Relaxed structures from a DFT study of the gas-phase reaction HfI4 + SiF(OH)(OSiH3)2 → Hf(OSiF(OSiH3)2)I3 + HI; second reactant: a molecular model of a silanol beside a fluoride, surface modeled: silica

They can include metastable forms and fragments. Learned potentials proposed many of the starting structures.

A free molecule (1 F, 6 H, 1 Hf, 3 I, 3 O and 3 Si atoms, singlet), relaxed in ωB97X-D3(BJ):
17
pbc="F F F"
Hf -1.848 0.948 1.009
I 0.103 0.51 2.764
I -4.043 -0.412 1.636
I -2.446 3.533 0.853
O -1.15 0.337 -0.654
Si 0.119 -0.332 -1.431
F -0.273 -0.505 -2.954
O 0.443 -1.78 -0.816
Si -0.012 -2.806 0.386
H -0.251 -4.145 -0.201
H -1.264 -2.299 1.007
H 1.059 -2.875 1.407
O 1.398 0.635 -1.338
Si 1.929 1.996 -0.582
H 0.766 2.703 0.014
H 2.584 2.866 -1.586
H 2.888 1.627 0.485

The reactants' complex (1 F, 7 H, 1 Hf, 4 I, 3 O and 3 Si atoms, singlet), relaxed in ωB97X-D3(BJ):
19
pbc="F F F"
Hf -0.886 -1.199 2.229
I -2.234 0.983 2.92
I -1.25 -1.912 -0.343
I 1.287 -1.803 3.732
I -2.453 -3.065 3.292
O 0.711 0.189 1.313
H 1.487 0.199 1.897
Si 0.789 1.151 -0.06
F 1.742 2.337 0.38
O -0.665 1.701 -0.372
Si -1.997 1.64 -1.352
H -3.123 1.05 -0.598
H -2.31 3.034 -1.741
H -1.685 0.834 -2.556
O 1.472 0.361 -1.265
Si 2.127 -1.074 -1.76
H 1.236 -1.699 -2.761
H 2.308 -1.96 -0.585
H 3.442 -0.766 -2.369
